Relaxed structures from a DFT study of Si on N's site at the intrinsic stacking fault on (111) in GaN (F-43m)

They can include metastable forms and reference structures, such as a clean host or a free molecule. Learned potentials proposed many of the starting structures, and made any amorphous part.

A guest at one site (Ga96N95Si, charge -1), relaxed in r2SCAN:
192
Lattice="9.543 -5.5097 0 0 11.0193 0 0 0 20.7713" pbc="T T T"
Ga 6.362 0 0.007
Ga 3.181 5.509 0.007
N 7.948 -2.755 1.933
N 4.757 -2.747 1.937
N 0.001 0 1.927
N 3.184 0.004 1.933
N 7.955 2.75 1.933
N 1.596 2.755 1.933
N 4.787 2.763 1.937
N 0.001 5.492 1.937
N 6.36 5.514 1.933
N 1.589 8.259 1.933
N 6.363 0 1.953
N 3.182 5.509 1.953
Ga 6.348 -3.665 2.571
Ga 1.594 -0.92 2.571
Ga 4.767 -0.915 2.6
Ga 7.952 -0.925 2.6
Ga 0.001 1.839 2.571
Ga 3.196 1.845 2.571
Ga 6.368 1.838 2.6
Ga 1.592 4.585 2.6
Ga 4.777 4.595 2.6
Ga 7.95 4.589 2.571
Ga 0.001 7.329 2.571
Ga 3.176 7.348 2.6
N 6.332 -3.656 4.5
N 1.594 -0.92 4.505
N 4.764 -0.912 4.544
N 7.952 -0.93 4.544
N 0.001 1.839 4.505
N 6.373 1.84 4.544
N 3.212 1.854 4.5
N 1.593 4.58 4.544
N 4.781 4.598 4.544
N 7.951 4.589 4.505
N 0.001 7.311 4.5
N 3.171 7.35 4.544
Ga 7.925 -4.575 5.116
Ga 1.62 0.934 5.116
Ga 0.001 9.15 5.116
Ga 3.17 -1.83 5.201
Ga 6.352 -1.837 5.195
Ga 4.778 0.927 5.195
Ga 7.958 0.909 5.195
Ga 0.001 3.66 5.2
Ga 3.192 3.673 5.195
Ga 6.374 3.679 5.2
Ga 1.586 6.418 5.195
Ga 4.767 6.436 5.195
N 7.898 -4.56 7.022
N 1.646 0.949 7.022
N 0.001 9.119 7.022
N 3.165 -1.828 7.148
N 6.349 -1.836 7.136
N 4.781 0.929 7.136
N 7.959 0.905 7.136
N 0.001 3.654 7.148
N 3.196 3.674 7.136
N 6.379 3.682 7.148
N 1.585 6.415 7.136
N 4.764 6.439 7.136
Ga 0.001 0 7.531
Ga 7.941 -2.771 7.795
Ga 4.757 -2.746 7.801
Ga 3.174 0.019 7.795
Ga 6.363 0 7.789
Ga 1.604 2.738 7.795
Ga 4.788 2.763 7.801
Ga 7.973 2.751 7.795
Ga 0.001 5.491 7.801
Ga 3.182 5.509 7.789
Ga 6.37 5.528 7.795
Ga 1.571 8.261 7.795
N 7.885 -2.671 9.743
Si 0.001 0 9.727
N 3.289 0.017 9.743
N 6.363 -0.001 9.732
N 7.914 2.652 9.743
N 1.66 2.839 9.743
N 3.182 5.509 9.732
N 6.255 5.526 9.743
N 1.63 8.162 9.743
N 4.745 -2.74 9.75
N 4.799 2.77 9.75
N 0.001 5.478 9.75
Ga 3.148 -1.817 10.387
Ga 6.313 -1.8 10.395
Ga 4.83 0.942 10.395
Ga 7.946 0.856 10.395
Ga 0.001 3.633 10.387
Ga 3.232 3.71 10.395
Ga 6.397 3.692 10.387
Ga 1.598 6.365 10.395
Ga 4.715 6.452 10.395
Ga 7.762 -4.482 10.478
Ga 1.782 1.028 10.478
Ga 0 8.962 10.478
N 7.893 -4.557 12.435
N 3.172 -1.832 12.351
N 6.348 -1.826 12.353
N 4.788 0.925 12.353
N 7.951 0.9 12.353
N 1.651 0.952 12.435
N 0 3.662 12.351
N 3.196 3.683 12.353
N 6.372 3.678 12.351
N 1.593 6.409 12.353
N 4.755 6.435 12.353
N 0 9.113 12.435
Ga 0 0 12.921
Ga 4.764 -2.751 12.988
Ga 7.941 -2.732 13.017
Ga 3.207 -0.001 13.017
Ga 6.362 0 13.001
Ga 7.939 2.733 13.017
Ga 1.603 2.777 13.017
Ga 4.78 2.759 12.988
Ga 0 5.5 12.988
Ga 3.181 5.509 13.001
Ga 6.336 5.508 13.017
Ga 1.605 8.242 13.017
N 4.773 -2.756 14.945
N 0 0 14.915
N 4.77 2.754 14.945
N 0 5.511 14.945
N 7.951 -2.741 14.966
N 3.194 -0.006 14.966
N 6.362 0 14.954
N 7.941 2.746 14.966
N 1.592 2.769 14.966
N 3.181 5.509 14.954
N 6.349 5.504 14.966
N 1.602 8.256 14.966
Ga 6.363 -3.674 15.587
Ga 1.585 -0.916 15.573
Ga 4.778 -0.924 15.597
Ga 7.955 -0.911 15.597
Ga 0 1.83 15.573
Ga 3.181 1.836 15.587
Ga 6.355 1.834 15.597
Ga 1.589 4.599 15.597
Ga 4.766 4.585 15.597
Ga 7.958 4.594 15.573
Ga 0 7.347 15.587
Ga 3.189 7.344 15.597
N 6.361 -3.672 17.539
N 1.589 -0.917 17.528
N 4.774 -0.92 17.544
N 7.953 -0.916 17.544
N 0 1.834 17.528
N 3.183 1.837 17.539
N 6.36 1.835 17.544
N 1.591 4.594 17.544
N 4.769 4.59 17.544
N 7.955 4.592 17.528
N 0 7.344 17.539
N 3.184 7.345 17.544
Ga 7.954 -4.592 18.171
Ga 3.178 -1.835 18.173
Ga 6.363 -1.837 18.183
Ga 1.59 0.917 18.171
Ga 4.771 0.917 18.183
Ga 7.953 0.919 18.183
Ga 0 3.669 18.173
Ga 3.181 3.673 18.183
Ga 6.366 3.675 18.173
Ga 1.591 6.428 18.183
Ga 4.772 6.427 18.183
Ga 0 9.183 18.171
N 7.952 -4.591 20.117
N 3.177 -1.834 20.118
N 6.359 -1.835 20.128
N 1.592 0.919 20.117
N 4.775 0.92 20.128
N 7.953 0.915 20.128
N 0 3.668 20.118
N 3.184 3.674 20.128
N 6.367 3.675 20.118
N 1.591 6.424 20.128
N 4.769 6.429 20.128
N 0 9.181 20.117
Ga 4.765 -2.751 20.767
Ga 7.951 -2.755 20.764
Ga 0 0 20.758
Ga 3.182 0.001 20.764
Ga 1.593 2.754 20.764
Ga 4.779 2.759 20.767
Ga 7.954 2.753 20.764
Ga 0 5.501 20.767
Ga 6.362 5.511 20.764
Ga 1.59 8.263 20.764

A guest at one site (Ga96N95Si, charge -1), relaxed in r2SCAN:
192
Lattice="9.543 -5.5097 0 0 11.0193 0 0 0 20.7713" pbc="T T T"
Ga 4.773 -2.756 -0.001
Ga 7.958 -2.758 0.009
Ga 0.001 0 0.003
Ga 3.181 0 0.003
Ga 6.364 -0.001 -0.001
Ga 1.591 2.755 0.003
Ga 4.767 2.752 0.009
Ga 7.952 2.754 -0.001
Ga 0 5.511 -0.001
Ga 3.182 5.511 -0.001
Ga 6.361 5.509 -0.001
Ga 1.591 8.27 0.009
N 0 0 1.949
N 3.182 0 1.949
N 6.362 0.002 1.946
N 1.591 2.755 1.949
N 7.955 2.754 1.946
N -0.001 5.508 1.946
N 3.183 5.508 1.946
N 6.363 5.511 1.946
N 4.77 8.264 1.946
N 7.953 -2.755 1.953
N 4.772 2.755 1.953
N 1.591 8.264 1.953
Ga 6.36 -3.671 2.592
Ga 1.591 -0.918 2.592
Ga 4.773 -0.919 2.592
Ga 7.95 -0.917 2.592
Ga 0.001 1.836 2.592
Ga 3.181 1.836 2.592
Ga 6.365 1.838 2.592
Ga 1.591 4.592 2.592
Ga 4.775 4.593 2.592
Ga 7.952 4.591 2.592
Ga 0 7.343 2.592
Ga 3.181 7.343 2.592
N 6.355 -3.668 4.533
N 9.541 -3.672 4.532
N 4.772 -0.918 4.535
N 7.945 -0.914 4.533
N 3.184 1.838 4.532
N 6.37 1.842 4.533
N 1.591 4.591 4.535
N 4.78 4.595 4.533
N 7.954 4.592 4.535
N 0.001 7.337 4.533
N 3.181 7.337 4.533
N 1.591 10.098 4.532
Ga 7.945 -4.586 5.175
Ga 6.36 -1.835 5.193
Ga 9.535 -1.832 5.175
Ga 1.591 0.918 5.175
Ga 4.781 0.924 5.175
Ga 7.953 0.918 5.192
Ga 3.191 3.678 5.175
Ga 6.365 3.675 5.193
Ga 1.591 6.425 5.193
Ga 4.772 6.428 5.192
Ga 0.001 9.173 5.174
Ga 3.181 9.173 5.174
N 7.935 -4.582 7.108
N 6.363 -1.837 7.136
N 9.526 -1.825 7.108
N 1.591 0.918 7.113
N 4.791 0.928 7.108
N 7.953 0.918 7.133
N 3.199 3.685 7.108
N 6.362 3.673 7.136
N 1.591 6.428 7.136
N 4.772 6.428 7.134
N -0.001 9.162 7.108
N 3.183 9.162 7.108
Ga 3.209 -0.016 7.723
Ga 1.591 2.786 7.723
Ga 9.517 5.494 7.722
Ga 4.774 -2.756 7.792
Ga 7.957 -2.757 7.792
Ga 6.365 -0.001 7.792
Ga 4.769 2.753 7.792
Ga 7.951 2.753 7.792
Ga 0 5.512 7.792
Ga 3.182 5.512 7.792
Ga 6.36 5.509 7.792
Ga 1.591 8.268 7.792
N 3.236 -0.031 9.628
N 1.591 2.817 9.628
N 9.489 5.478 9.628
N 4.782 -2.759 9.731
N 7.968 -2.764 9.74
N 6.371 -0.007 9.731
N 4.757 2.746 9.74
N 7.943 2.751 9.731
N 0.003 5.521 9.731
N 3.18 5.521 9.731
N 6.354 5.503 9.731
N 1.591 8.282 9.74
Ga 1.591 0.918 10.144
Ga 3.194 -1.821 10.39
Ga 6.375 -1.844 10.387
Ga 4.765 0.899 10.39
Ga 7.953 0.918 10.386
Ga 0.021 3.676 10.39
Ga 3.162 3.676 10.39
Ga 6.35 3.666 10.387
Ga 9.531 3.689 10.39
Ga 1.591 6.443 10.387
Ga 4.772 6.428 10.386
Ga 7.96 6.409 10.39
N 6.391 -1.853 12.335
N 9.508 -1.734 12.338
Si 1.591 0.918 12.347
N 4.879 0.898 12.338
N 7.953 0.918 12.33
N 9.472 3.59 12.338
N 6.334 3.656 12.335
N 3.217 3.776 12.338
N 4.772 6.428 12.33
N 7.846 6.407 12.338
N 1.591 6.461 12.335
N 3.253 9.1 12.338
Ga 7.988 -2.775 12.969
Ga 6.42 -0.03 12.987
Ga 9.541 0.065 12.987
Ga 4.737 2.735 12.969
Ga 7.898 2.72 12.987
Ga 6.305 5.479 12.987
Ga 3.184 5.574 12.987
Ga 4.827 8.23 12.987
Ga 1.591 8.305 12.969
Ga 3.375 -0.112 13.085
Ga 1.591 2.978 13.084
Ga 9.35 5.398 13.085
N 4.797 -2.764 14.947
N 7.967 -2.763 14.931
N 6.383 -0.017 14.947
N 4.758 2.747 14.931
N 7.928 2.745 14.947
N 0.005 5.536 14.947
N 3.177 5.536 14.947
N 6.342 5.492 14.947
N 1.591 8.28 14.931
N 3.245 -0.037 15.047
N 1.591 2.828 15.047
N 9.479 5.473 15.048
Ga 1.591 -0.909 15.587
Ga 4.82 -0.946 15.639
Ga 7.976 -0.926 15.58
Ga 0.008 1.832 15.587
Ga 3.173 1.832 15.587
Ga 6.344 1.821 15.58
Ga 9.539 1.86 15.58
Ga 1.591 4.647 15.639
Ga 4.749 4.583 15.58
Ga 7.905 4.563 15.639
Ga 6.38 7.33 15.58
Ga 3.186 7.37 15.58
N 7.963 -0.922 17.536
N 6.354 1.83 17.536
N 9.542 1.847 17.536
N 4.762 4.587 17.536
N 6.371 7.339 17.536
N 3.183 7.357 17.536
N 4.796 -0.932 17.581
N -0.001 1.837 17.551
N 3.182 1.837 17.551
N 1.591 4.619 17.581
N 7.929 4.577 17.581
N 1.591 10.1 17.551
Ga 3.184 -1.831 18.186
Ga 6.383 -1.849 18.193
Ga 1.591 0.918 18.183
Ga 4.769 0.913 18.186
Ga 7.953 0.918 18.17
Ga 0.006 3.672 18.186
Ga 3.176 3.672 18.186
Ga 6.342 3.661 18.193
Ga 9.541 3.678 18.186
Ga 4.772 6.428 18.17
Ga 7.956 6.423 18.186
Ga 1.591 6.451 18.193
N 7.953 -4.592 20.137
N 3.182 -1.837 20.137
N 6.371 -1.841 20.14
N 1.591 0.918 20.136
N 4.772 0.918 20.137
N 7.953 0.918 20.123
N 0.001 3.673 20.137
N 3.181 3.673 20.137
N 6.354 3.668 20.14
N 1.591 6.437 20.14
N 4.772 6.428 20.123
N 0 9.183 20.137

A guest at one site (Ga96N95Si, charge -1), relaxed in r2SCAN:
192
Lattice="9.543 -5.5097 0 0 11.0193 0 0 0 20.7713" pbc="T T T"
Ga 4.766 -2.753 0.002
Ga 6.358 0.004 0.002
Ga 7.958 2.757 0.002
Ga -0.001 5.504 0.002
Ga 3.182 5.504 0.002
Ga 6.367 5.514 0.002
N 7.924 -2.738 1.905
N 3.184 -0.001 1.915
N 6.356 0.006 1.946
N 9.542 -0.009 1.946
N 1.591 2.758 1.915
N 4.801 2.772 1.905
N 7.961 2.758 1.946
N 3.183 5.501 1.946
N 6.369 5.516 1.946
N 9.541 5.508 1.915
N 1.591 8.231 1.905
N 4.763 8.268 1.946
Ga 9.514 -3.656 2.527
Ga 3.211 1.854 2.527
Ga 1.591 10.067 2.527
Ga 6.358 -3.666 2.598
Ga 4.765 -0.914 2.602
Ga 7.945 -0.918 2.598
Ga 6.367 1.844 2.598
Ga 1.591 4.583 2.602
Ga 4.78 4.592 2.598
Ga 7.96 4.596 2.602
Ga 0.004 7.339 2.598
Ga 3.178 7.339 2.598
N 9.486 -3.639 4.438
N 3.239 1.87 4.438
N 1.591 10.035 4.438
N 6.357 -3.667 4.54
N 4.768 -0.916 4.548
N 7.945 -0.916 4.54
N 6.368 1.842 4.54
N 1.591 4.587 4.548
N 4.779 4.593 4.54
N 7.957 4.594 4.548
N 0.002 7.339 4.54
N 3.179 7.339 4.54
Ga 1.591 0.918 4.932
Ga 7.958 -4.587 5.199
Ga 6.36 -1.835 5.203
Ga 9.542 -1.843 5.199
Ga 4.767 0.923 5.199
Ga 7.953 0.918 5.191
Ga 3.183 3.667 5.199
Ga 6.364 3.674 5.203
Ga 1.591 6.426 5.203
Ga 4.772 6.428 5.191
Ga 0.007 9.185 5.199
Ga 3.175 9.185 5.199
N 9.493 -1.74 7.149
Si 1.591 0.919 7.122
N 4.881 0.914 7.149
N 7.953 0.918 7.135
N 9.485 3.581 7.149
N 3.232 3.77 7.149
N 4.772 6.428 7.135
N 7.844 6.424 7.149
N 3.24 9.091 7.149
N 6.38 -1.847 7.154
N 6.345 3.663 7.154
N 1.591 6.449 7.154
Ga 7.975 -2.767 7.802
Ga 6.418 -0.019 7.802
Ga 9.533 0.058 7.801
Ga 4.75 2.742 7.802
Ga 7.908 2.717 7.801
Ga 6.307 5.49 7.801
Ga 3.192 5.568 7.802
Ga 4.816 8.227 7.801
Ga 1.591 8.29 7.802
Ga 3.374 -0.111 7.868
Ga 1.591 2.978 7.868
Ga 9.351 5.399 7.868
N 7.958 -2.757 9.761
N 3.241 -0.034 9.832
N 6.378 -0.006 9.759
N 9.541 0.017 9.759
N 7.94 2.745 9.759
N 1.591 2.824 9.832
N 4.767 2.752 9.761
N 3.184 5.526 9.759
N 6.347 5.504 9.759
N 9.484 5.475 9.832
N 1.591 8.271 9.761
N 4.785 8.255 9.759
Ga 1.591 0.919 10.317
Ga 6.367 -1.839 10.399
Ga 9.529 -1.817 10.423
Ga 4.796 0.921 10.423
Ga 7.953 0.919 10.408
Ga 3.196 3.693 10.423
Ga 6.358 3.671 10.399
Ga 9.534 3.651 10.423
Ga 1.591 6.433 10.399
Ga 4.772 6.428 10.408
Ga 7.929 6.431 10.423
Ga 3.191 9.161 10.423
N 1.591 0.919 12.311
N 7.941 -4.583 12.37
N 6.359 -1.834 12.353
N 9.531 -1.829 12.37
N 4.784 0.926 12.37
N 7.953 0.919 12.357
N 3.194 3.68 12.37
N 6.366 3.675 12.353
N 1.591 6.424 12.353
N 4.772 6.428 12.357
N 0.001 9.169 12.37
N 3.181 9.169 12.37
Ga 4.774 -2.757 12.996
Ga 7.946 -2.751 13.001
Ga 0.006 0.004 12.964
Ga 3.176 0.004 12.964
Ga 6.365 0 12.996
Ga 1.591 2.748 12.964
Ga 4.779 2.759 13.001
Ga 7.951 2.753 12.996
Ga 0 5.513 12.996
Ga 3.182 5.513 12.996
Ga 6.36 5.509 12.996
Ga 1.591 8.257 13.001
N 4.773 -2.756 14.945
N 7.949 -2.753 14.949
N 0.002 0.002 14.924
N 3.179 0.002 14.924
N 6.364 0 14.945
N 1.591 2.753 14.924
N 4.775 2.757 14.949
N 7.952 2.754 14.945
N 0 5.511 14.945
N 3.182 5.511 14.945
N 6.361 5.51 14.945
N 1.591 8.261 14.949
Ga 6.361 -3.673 15.587
Ga 1.591 -0.916 15.571
Ga 4.767 -0.915 15.574
Ga 7.952 -0.917 15.587
Ga 0.002 1.836 15.571
Ga 3.179 1.836 15.571
Ga 6.364 1.837 15.587
Ga 1.591 4.586 15.574
Ga 4.772 4.593 15.587
Ga 7.958 4.594 15.574
Ga -0.001 7.346 15.587
Ga 3.182 7.345 15.587
N 6.359 -3.671 17.532
N 1.591 -0.918 17.52
N 4.767 -0.915 17.52
N 7.95 -0.916 17.532
N 0 1.837 17.52
N 3.181 1.837 17.52
N 6.365 1.838 17.532
N 1.591 4.586 17.52
N 4.775 4.594 17.532
N 7.957 4.594 17.52
N 0 7.343 17.532
N 3.182 7.343 17.532
Ga 7.953 -4.59 18.167
Ga 3.18 -1.837 18.167
Ga 6.355 -1.832 18.17
Ga 1.591 0.919 18.163
Ga 4.772 0.92 18.167
Ga 7.953 0.919 18.182
Ga -0.001 3.673 18.167
Ga 3.183 3.673 18.167
Ga 6.37 3.678 18.17
Ga 1.591 6.42 18.17
Ga 4.772 6.428 18.182
Ga 0.002 9.182 18.167
N 7.951 -4.588 20.109
N 6.348 -1.828 20.111
N 9.539 -1.836 20.109
N 1.591 0.919 20.105
N 4.774 0.922 20.109
N 7.953 0.919 20.127
N 3.186 3.673 20.109
N 6.376 3.681 20.111
N 1.591 6.412 20.111
N 4.772 6.428 20.127
N 0.002 9.179 20.109
N 3.179 9.179 20.109
Ga 7.939 -2.746 20.746
Ga 3.184 -0.001 20.749
Ga 1.591 2.758 20.749
Ga 4.786 2.763 20.746
Ga 9.541 5.509 20.749
Ga 1.591 8.249 20.746

A guest at one site (Ga96N95Si, charge -1), relaxed in r2SCAN:
192
Lattice="9.543 -5.5097 0 0 11.0193 0 0 0 20.7713" pbc="T T T"
Ga 4.792 -2.766 0.019
Ga 7.959 -2.756 0.011
Ga 0.001 0 0.007
Ga 3.178 -0.005 0.011
Ga 4.753 2.743 0.019
Ga 1.585 2.753 0.011
Ga 7.951 2.76 0.011
Ga 0.001 5.532 0.019
Ga 6.367 5.505 0.011
Ga 1.593 8.27 0.011
N 6.363 0 1.949
N 3.182 5.509 1.949
N 4.78 -2.76 1.966
N 7.954 -2.755 1.962
N 0.001 0 1.96
N 3.181 -0.001 1.962
N 4.764 2.75 1.966
N 1.591 2.755 1.962
N 7.953 2.755 1.962
N 0.001 5.519 1.966
N 6.363 5.509 1.962
N 1.592 8.265 1.962
Ga 6.368 -3.676 2.606
Ga 1.59 -0.918 2.601
Ga 4.774 -0.919 2.596
Ga 7.953 -0.917 2.596
Ga 0.001 1.836 2.601
Ga 3.177 1.834 2.607
Ga 6.361 1.835 2.596
Ga 1.592 4.593 2.596
Ga 4.77 4.591 2.596
Ga 7.954 4.592 2.601
Ga 3.183 7.345 2.596
Ga 0.001 7.352 2.607
N 1.591 -0.918 4.548
N 4.773 -0.917 4.542
N 7.951 -0.918 4.542
N 0.001 1.836 4.548
N 6.364 1.835 4.542
N 1.593 4.591 4.542
N 4.771 4.593 4.542
N 7.953 4.591 4.548
N 3.181 7.344 4.542
N 6.363 -3.674 4.552
N 3.181 1.836 4.552
N 0.001 7.347 4.552
Ga 7.953 -4.592 5.193
Ga 3.184 -1.838 5.184
Ga 6.361 -1.835 5.19
Ga 1.591 0.918 5.193
Ga 4.774 0.919 5.19
Ga 7.953 0.916 5.19
Ga 0.001 3.676 5.184
Ga 3.183 3.675 5.19
Ga 6.36 3.672 5.184
Ga 1.592 6.426 5.19
Ga 4.77 6.428 5.19
Ga 0.001 9.183 5.193
N 7.951 -4.59 7.136
N 3.187 -1.84 7.125
N 6.359 -1.833 7.132
N 1.594 0.92 7.136
N 4.777 0.92 7.132
N 7.953 0.913 7.132
N 0.001 3.679 7.125
N 3.186 3.676 7.132
N 6.358 3.67 7.125
N 1.592 6.423 7.132
N 4.767 6.43 7.132
N 0.001 9.18 7.136
Ga 4.774 -2.756 7.79
Ga 7.953 -2.745 7.774
Ga 0.001 0 7.781
Ga 3.19 -0.005 7.774
Ga 6.363 0 7.792
Ga 7.945 2.75 7.774
Ga 1.591 2.765 7.774
Ga 4.771 2.754 7.79
Ga 0.001 5.511 7.79
Ga 3.182 5.51 7.792
Ga 6.354 5.505 7.774
Ga 1.6 8.259 7.774
N 4.775 -2.757 9.731
N 7.953 -2.734 9.706
N 0.001 0 9.721
N 3.2 -0.01 9.706
N 6.363 0 9.732
N 7.936 2.744 9.706
N 1.591 2.775 9.706
N 4.769 2.753 9.731
N 0.001 5.513 9.731
N 3.182 5.51 9.732
N 6.345 5.499 9.706
N 1.609 8.254 9.706
Ga 7.924 -4.575 10.324
Ga 1.62 0.935 10.324
Ga 0.001 9.149 10.324
Ga 3.183 -1.837 10.384
Ga 6.363 -1.835 10.388
Ga 4.774 0.917 10.388
Ga 7.952 0.918 10.388
Ga 0.001 3.674 10.384
Ga 3.181 3.675 10.388
Ga 6.362 3.672 10.384
Ga 1.593 6.427 10.388
Ga 4.771 6.427 10.388
N 7.895 -4.558 12.235
N 1.65 0.952 12.235
N 0.001 9.115 12.235
N 3.181 -1.836 12.329
N 6.36 -1.833 12.327
N 4.777 0.919 12.327
N 7.951 0.914 12.327
N 0.001 3.672 12.329
N 3.185 3.677 12.327
N 6.364 3.673 12.329
N 1.593 6.423 12.327
N 4.767 6.428 12.327
Ga 0.001 0 12.735
Ga 4.774 -2.756 12.981
Ga 7.955 -2.76 12.986
Ga 3.177 0.001 12.986
Ga 6.363 0 12.979
Ga 1.59 2.75 12.986
Ga 4.771 2.754 12.981
Ga 7.956 2.758 12.986
Ga 0.001 5.512 12.981
Ga 3.182 5.51 12.979
Ga 6.368 5.51 12.986
Ga 1.588 8.268 12.986
N 4.794 -2.767 14.931
N 7.908 -2.656 14.935
Si 0 0 14.931
N 3.291 -0.01 14.935
N 6.363 0 14.925
N 4.751 2.742 14.931
N 7.89 2.665 14.935
N 1.637 2.854 14.935
N 0.001 5.534 14.931
N 3.182 5.51 14.925
N 6.254 5.499 14.935
N 1.654 8.175 14.935
Ga 6.388 -3.688 15.575
Ga 4.828 -0.944 15.584
Ga 7.948 -0.857 15.584
Ga 3.157 1.822 15.575
Ga 6.312 1.801 15.584
Ga 4.716 4.565 15.584
Ga 1.597 4.653 15.584
Ga 3.232 7.311 15.584
Ga 0.001 7.375 15.575
Ga 1.786 -1.03 15.666
Ga 0.001 2.061 15.666
Ga 7.759 4.479 15.666
N 6.374 -3.68 17.533
N 4.792 -0.935 17.545
N 7.957 -0.893 17.544
N 3.17 1.83 17.533
N 6.339 1.827 17.545
N 1.587 4.616 17.544
N 4.752 4.575 17.545
N 3.206 7.337 17.545
N 0.001 7.359 17.533
N 1.654 -0.955 17.635
N 0.001 1.909 17.635
N 7.89 4.555 17.635
Ga 7.962 -4.597 18.178
Ga 3.227 -1.863 18.233
Ga 6.384 -1.844 18.179
Ga 1.582 0.913 18.179
Ga 4.756 0.903 18.179
Ga 7.948 0.94 18.179
Ga 6.317 3.647 18.233
Ga 0.001 3.725 18.233
Ga 3.16 3.666 18.179
Ga 1.596 6.45 18.179
Ga 4.789 6.413 18.179
Ga 0.001 9.193 18.179
N 7.953 -4.591 20.145
N 6.372 -1.84 20.135
N 1.592 0.918 20.145
N 4.764 0.911 20.135
N 7.951 0.928 20.135
N 3.172 3.67 20.135
N 1.593 6.438 20.135
N 4.78 6.421 20.135
N 0.001 9.182 20.145
N 3.205 -1.85 20.176
N 0.001 3.7 20.176
N 6.34 3.66 20.176
Ga 6.363 0 20.768
Ga 3.182 5.509 20.768
